Relaxed structures from a DFT study of C on Si's site next to a vacancy of N in Si3N4 (P63/m)

They can include metastable forms, forms that only their symmetry keeps from distorting, and reference structures, such as a clean host or a free molecule. Many lattices were held, and may come from another functional. Learned potentials proposed many of the starting structures, and made any amorphous part.

A supercell with the defect (1 C, 47 N and 35 Si atoms, charge -2, net moment 1 μB), relaxed in r2SCAN:
83
Lattice="3.8027 -6.5865 -5.8122 3.8027 6.5865 -5.8122 7.6055 0 5.8122" pbc="T T T"
N 6.206 -1.964 -9.432
N 10.008 -0.229 -9.41
N 6.592 2.162 -9.438
N 8.612 -2.158 -7.977
Si 5.266 -1.54 -8.008
Si 7.396 2.667 -7.985
Si 10.04 -1.155 -7.902
N 6.155 -2 -6.565
Si 7.792 -2.623 -6.527
N 10.017 -0.206 -6.484
Si 5.131 1.141 -6.546
Si 9.833 1.491 -6.546
N 6.565 2.163 -6.548
N 5.173 -4.641 -5.083
Si 3.59 -3.919 -5.084
N 3.802 -2.216 -5.054
N 8.561 -2.096 -5.07
N 11.398 -2.14 -5.063
Si 5.373 -1.527 -5.086
Si 12.986 -1.523 -5.089
N 5.242 0.203 -5.079
N 12.832 0.206 -5.086
N 8.985 2.019 -5.127
Si 7.399 2.671 -5.105
N 4.813 4.425 -5.071
N 7.616 4.392 -5.094
Si 6.231 5.428 -5.056
Si 10.003 -1.083 -4.651
N 7.594 -4.417 -3.661
Si 9.829 1.348 -3.73
N 11.402 2.159 -3.65
Si 6.006 -5.095 -3.628
Si 7.803 -2.695 -3.649
N 6.216 -1.985 -3.626
N 2.391 -0.213 -3.59
Si 12.792 1.146 -3.634
Si 5.187 1.163 -3.641
N 3.803 2.202 -3.633
N 6.59 2.18 -3.647
Si 3.994 3.929 -3.614
C 10.031 -1.723 -2.783
N 8.748 -2.232 -2.259
N 5.18 -4.617 -2.187
Si 11.19 -3.979 -2.189
N 11.279 -2.263 -2.245
N 3.807 -2.197 -2.152
Si 5.402 -1.517 -2.177
Si 2.417 -1.157 -2.164
N 5.218 0.216 -2.182
N 12.788 0.191 -2.192
N 8.99 1.869 -2.238
Si 7.44 2.638 -2.198
N 7.621 4.365 -2.177
Si 9.2 5.056 -2.187
N 7.621 -4.367 -0.758
Si 7.919 -2.642 -0.759
N 6.294 -1.947 -0.753
Si 8.968 -5.442 -0.731
N 10.4 -4.459 -0.722
N 2.399 -0.21 -0.702
Si 5.197 1.177 -0.732
Si 9.821 1.449 -0.732
Si 2.223 1.518 -0.723
N 3.81 2.221 -0.718
N 6.603 2.19 -0.732
N 11.401 2.222 -0.737
Si 11.617 3.913 -0.722
N 10.041 4.634 -0.73
N 10.09 -0.146 -0.589
N 8.655 -2.203 0.741
Si 5.421 -1.535 0.704
Si 10.041 -1.122 0.702
N 5.207 0.194 0.704
N 8.984 2.044 0.724
Si 7.402 2.728 0.73
Si 7.819 -2.709 2.171
N 6.246 -1.966 2.171
Si 5.177 1.136 2.162
Si 9.814 1.508 2.152
N 6.59 2.125 2.158
N 8.624 -2.185 3.635
N 5.21 0.195 3.621
N 8.989 1.953 3.635

A supercell with the defect (1 C, 47 N and 35 Si atoms, charge -2, net moment 1 μB), relaxed in HSE06:
83
Lattice="3.8027 -6.5865 -5.8122 3.8027 6.5865 -5.8122 7.6055 0 5.8122" pbc="T T T"
N 6.206 -1.964 -9.433
N 10.008 -0.229 -9.41
N 6.591 2.164 -9.439
N 8.612 -2.159 -7.977
Si 5.263 -1.541 -8.011
Si 7.395 2.668 -7.985
Si 10.041 -1.155 -7.902
N 6.154 -1.999 -6.567
Si 7.792 -2.623 -6.528
N 10.017 -0.207 -6.482
Si 5.127 1.14 -6.545
Si 9.832 1.49 -6.545
N 6.563 2.164 -6.549
N 5.173 -4.64 -5.083
Si 3.589 -3.917 -5.084
N 3.803 -2.216 -5.052
N 8.561 -2.098 -5.071
N 11.397 -2.139 -5.062
Si 5.374 -1.527 -5.087
Si 12.986 -1.524 -5.09
N 5.242 0.203 -5.078
N 12.831 0.205 -5.085
N 8.983 2.018 -5.127
Si 7.398 2.672 -5.106
N 4.814 4.426 -5.07
N 7.617 4.392 -5.097
Si 6.232 5.428 -5.057
Si 10.002 -1.085 -4.65
N 7.592 -4.418 -3.662
Si 7.805 -2.698 -3.65
Si 9.83 1.349 -3.732
N 11.402 2.16 -3.652
Si 6.005 -5.095 -3.627
N 6.219 -1.984 -3.627
N 2.391 -0.212 -3.589
Si 12.791 1.146 -3.634
Si 5.186 1.163 -3.64
N 3.803 2.203 -3.632
N 6.59 2.18 -3.647
Si 3.995 3.929 -3.614
C 10.028 -1.734 -2.785
N 11.273 -2.263 -2.252
N 8.753 -2.239 -2.262
N 5.178 -4.618 -2.186
Si 11.188 -3.979 -2.19
N 3.808 -2.197 -2.151
Si 5.403 -1.518 -2.178
Si 2.419 -1.156 -2.163
N 5.218 0.216 -2.181
N 12.787 0.191 -2.192
N 8.991 1.866 -2.239
Si 7.441 2.637 -2.199
N 7.621 4.364 -2.179
Si 9.2 5.055 -2.189
N 7.62 -4.368 -0.759
Si 7.922 -2.645 -0.76
N 6.296 -1.949 -0.754
Si 8.967 -5.443 -0.73
N 10.398 -4.458 -0.722
N 2.399 -0.209 -0.703
Si 5.197 1.176 -0.731
Si 2.223 1.52 -0.722
Si 9.822 1.455 -0.73
N 3.81 2.221 -0.718
N 6.603 2.189 -0.733
N 11.401 2.226 -0.737
Si 11.618 3.916 -0.722
N 10.04 4.634 -0.731
N 10.101 -0.138 -0.582
N 8.656 -2.2 0.74
Si 5.422 -1.536 0.703
Si 10.044 -1.118 0.705
N 5.207 0.193 0.705
N 8.983 2.046 0.725
Si 7.399 2.73 0.73
Si 7.821 -2.708 2.17
N 6.247 -1.966 2.169
Si 5.174 1.134 2.163
Si 9.813 1.51 2.153
N 6.588 2.125 2.157
N 8.625 -2.183 3.635
N 5.209 0.195 3.622
N 8.988 1.955 3.636

A supercell with the defect (1 C, 47 N and 35 Si atoms, charge -2, net moment 1 μB), relaxed in PBEsol:
83
Lattice="3.8027 -6.5865 -5.8122 3.8027 6.5865 -5.8122 7.6055 0 5.8122" pbc="T T T"
N 6.211 -1.976 -9.431
N 10.017 -0.215 -9.404
N 6.579 2.162 -9.437
N 8.625 -2.149 -7.977
Si 5.265 -1.554 -8.01
Si 7.38 2.669 -7.982
Si 10.053 -1.141 -7.895
N 6.157 -2.016 -6.569
Si 7.804 -2.621 -6.529
N 10.031 -0.197 -6.465
Si 5.115 1.126 -6.546
Si 9.829 1.505 -6.542
N 6.547 2.161 -6.546
N 5.164 -4.632 -5.082
Si 3.575 -3.916 -5.083
N 3.801 -2.215 -5.051
N 8.572 -2.084 -5.074
N 11.392 -2.135 -5.065
Si 5.38 -1.54 -5.087
Si 12.99 -1.539 -5.09
N 5.242 0.19 -5.078
N 12.828 0.194 -5.086
N 8.979 2.032 -5.123
Si 7.384 2.673 -5.105
N 4.826 4.431 -5.07
N 7.617 4.393 -5.096
Si 6.242 5.443 -5.054
Si 10.01 -1.061 -4.649
N 7.595 -4.412 -3.662
Si 7.82 -2.691 -3.652
Si 9.823 1.339 -3.729
N 11.397 2.153 -3.651
Si 6.001 -5.08 -3.626
N 6.225 -1.994 -3.626
N 2.395 -0.198 -3.596
Si 12.784 1.134 -3.633
Si 5.177 1.153 -3.64
N 3.803 2.205 -3.634
N 6.576 2.18 -3.646
Si 4.009 3.93 -3.613
C 10.036 -1.712 -2.783
N 8.77 -2.212 -2.263
N 5.17 -4.609 -2.182
Si 11.174 -3.975 -2.19
N 11.263 -2.251 -2.25
Si 5.407 -1.529 -2.177
Si 2.426 -1.144 -2.165
N 5.213 0.205 -2.182
N 12.79 0.178 -2.193
N 8.98 1.869 -2.243
Si 7.428 2.639 -2.199
N 7.622 4.365 -2.177
Si 9.208 5.043 -2.188
N 3.807 -2.196 -2.15
N 7.621 -4.36 -0.765
Si 7.938 -2.639 -0.762
N 6.307 -1.953 -0.755
Si 8.955 -5.453 -0.731
N 10.385 -4.46 -0.722
N 2.403 -0.195 -0.703
Si 5.188 1.166 -0.732
Si 2.218 1.535 -0.724
Si 9.814 1.456 -0.739
N 3.811 2.224 -0.719
N 6.589 2.189 -0.733
N 11.396 2.222 -0.738
Si 11.633 3.913 -0.721
N 10.051 4.627 -0.73
N 10.109 -0.148 -0.618
N 8.671 -2.202 0.743
Si 5.429 -1.551 0.703
Si 10.052 -1.109 0.698
N 5.202 0.18 0.703
N 8.974 2.051 0.715
Si 7.385 2.735 0.728
Si 9.807 1.525 2.148
Si 7.833 -2.716 2.172
N 6.258 -1.973 2.17
Si 5.166 1.124 2.161
N 6.576 2.125 2.156
N 8.638 -2.184 3.633
N 5.205 0.184 3.621
N 8.981 1.968 3.632

A supercell with the defect (1 C, 47 N and 35 Si atoms, charge -2, net moment 1 μB), relaxed in RPBE:
83
Lattice="3.8027 -6.5865 -5.8122 3.8027 6.5865 -5.8122 7.6055 0 5.8122" pbc="T T T"
N 6.214 -1.971 -9.431
N 10.016 -0.216 -9.405
N 6.582 2.158 -9.437
N 8.622 -2.145 -7.976
Si 5.269 -1.552 -8.009
Si 7.382 2.667 -7.982
Si 10.054 -1.144 -7.896
N 6.159 -2.011 -6.567
Si 7.804 -2.617 -6.526
N 10.03 -0.199 -6.468
Si 5.118 1.127 -6.546
Si 9.829 1.501 -6.543
N 6.551 2.157 -6.546
N 5.164 -4.637 -5.082
Si 3.577 -3.918 -5.083
N 3.8 -2.216 -5.05
N 8.568 -2.071 -5.072
N 11.391 -2.134 -5.066
Si 5.379 -1.539 -5.086
Si 12.99 -1.536 -5.089
N 5.245 0.192 -5.078
N 12.833 0.195 -5.086
N 8.977 2.023 -5.123
Si 7.386 2.671 -5.105
N 4.823 4.433 -5.07
N 7.617 4.392 -5.096
Si 6.24 5.441 -5.056
Si 10.009 -1.053 -4.647
N 7.597 -4.408 -3.661
Si 9.823 1.326 -3.733
Si 6.003 -5.081 -3.626
Si 7.819 -2.684 -3.65
N 6.225 -1.989 -3.624
N 2.389 -0.2 -3.596
Si 12.786 1.134 -3.633
Si 5.178 1.154 -3.64
N 11.395 2.148 -3.65
N 3.803 2.205 -3.633
N 6.578 2.178 -3.647
Si 4.008 3.932 -3.613
C 10.036 -1.696 -2.78
N 8.76 -2.2 -2.258
N 5.17 -4.614 -2.183
Si 11.176 -3.974 -2.19
N 11.269 -2.25 -2.242
Si 5.406 -1.526 -2.176
Si 2.422 -1.145 -2.165
N 5.216 0.207 -2.182
N 12.792 0.178 -2.192
N 8.977 1.849 -2.246
Si 7.432 2.632 -2.2
N 7.624 4.361 -2.177
Si 9.208 5.046 -2.188
N 3.806 -2.197 -2.15
N 7.621 -4.36 -0.764
Si 7.934 -2.636 -0.761
N 6.307 -1.947 -0.753
Si 8.958 -5.451 -0.731
N 10.39 -4.464 -0.723
N 2.398 -0.196 -0.704
Si 5.19 1.168 -0.731
Si 9.813 1.447 -0.739
Si 2.218 1.534 -0.724
N 3.812 2.226 -0.717
N 6.594 2.187 -0.733
N 11.395 2.22 -0.739
Si 11.63 3.912 -0.721
N 10.051 4.631 -0.73
N 10.1 -0.157 -0.622
N 8.667 -2.201 0.744
Si 5.429 -1.547 0.704
Si 10.048 -1.11 0.698
N 5.205 0.183 0.704
N 8.975 2.047 0.714
Si 7.388 2.735 0.728
Si 9.807 1.523 2.147
Si 7.83 -2.718 2.172
N 6.258 -1.97 2.171
Si 5.169 1.127 2.162
N 6.582 2.122 2.156
N 8.634 -2.184 3.633
N 5.208 0.186 3.621
N 8.981 1.965 3.632
